Relaxed surfaces of PdNi3 (P4/nmm)

Miller indices refer to the conventional cell with roughly a = 2.5 Å, c = 14.2 Å. A slab's termination, or an adsorbate's site, needn't be the most stable one. Unless it was free, the lattice is the bulk crystal's, which may come from another functional.

A (001) slab (6 Ni and 2 Pd atoms, net moment 4.6 μB), relaxed in RPBE:
8
Lattice="2.635 0 0 0 2.635 0 0 0 26.4373" pbc="T T F"
Pd 1.976 1.976 7.169
Ni 0.659 0.659 9.049
Ni 1.976 1.976 10.705
Ni 0.659 0.659 12.381
Ni 1.976 1.976 14.057
Ni 0.659 0.659 15.733
Ni 1.976 1.976 17.388
Pd 0.659 0.659 19.268

A (001) slab with H added as an adsorbate (1 H, 24 Ni and 8 Pd atoms, net moment 18.5 μB), relaxed in RPBE with the first 24 atoms held:
33
Lattice="5.2699 0 0 0 5.2699 0 0 0 26.4373" pbc="T T F"
Pd 1.976 1.976 5.919
Pd 4.611 1.976 5.919
Pd 1.976 4.611 5.919
Pd 4.611 4.611 5.919
Ni 0.659 0.659 7.799
Ni 3.294 0.659 7.799
Ni 0.659 3.294 7.799
Ni 3.294 3.294 7.799
Ni 1.976 1.976 9.455
Ni 4.611 1.976 9.455
Ni 1.976 4.611 9.455
Ni 4.611 4.611 9.455
Ni 0.659 0.659 11.131
Ni 3.294 0.659 11.131
Ni 0.659 3.294 11.131
Ni 3.294 3.294 11.131
Ni 1.976 1.976 12.807
Ni 4.611 1.976 12.807
Ni 1.976 4.611 12.807
Ni 4.611 4.611 12.807
Ni 0.659 0.659 14.483
Ni 3.294 0.659 14.483
Ni 0.659 3.294 14.483
Ni 3.294 3.294 14.483
Ni 1.976 1.976 16.131
Ni 4.611 1.976 16.137
Ni 1.976 4.611 16.137
Ni 4.611 4.611 16.145
Pd 0.654 0.654 18.046
Pd 3.298 0.654 18.046
Pd 0.654 3.298 18.046
Pd 3.298 3.298 18.046
H 1.976 1.976 18.565

A (001) slab with H added as an adsorbate (1 H, 24 Ni and 8 Pd atoms, net moment 18.4 μB), relaxed in RPBE with the first 24 atoms held:
33
Lattice="5.2699 0 0 0 5.2699 0 0 0 26.4373" pbc="T T F"
Pd 1.976 1.976 5.919
Pd 4.611 1.976 5.919
Pd 1.976 4.611 5.919
Pd 4.611 4.611 5.919
Ni 0.659 0.659 7.799
Ni 3.294 0.659 7.799
Ni 0.659 3.294 7.799
Ni 3.294 3.294 7.799
Ni 1.976 1.976 9.455
Ni 4.611 1.976 9.455
Ni 1.976 4.611 9.455
Ni 4.611 4.611 9.455
Ni 0.659 0.659 11.131
Ni 3.294 0.659 11.131
Ni 0.659 3.294 11.131
Ni 3.294 3.294 11.131
Ni 1.976 1.976 12.807
Ni 4.611 1.976 12.807
Ni 1.976 4.611 12.807
Ni 4.611 4.611 12.807
Ni 0.659 0.659 14.483
Ni 3.294 0.659 14.483
Ni 0.659 3.294 14.483
Ni 3.294 3.294 14.483
Ni 1.975 1.976 16.135
Ni 4.612 1.976 16.135
Ni 1.971 4.611 16.142
Ni 4.616 4.611 16.142
Pd 3.294 0.659 18.013
Pd 3.294 3.294 18.013
Pd 0.659 0.673 18.064
Pd 0.659 3.28 18.064
H 0.659 4.611 19.163
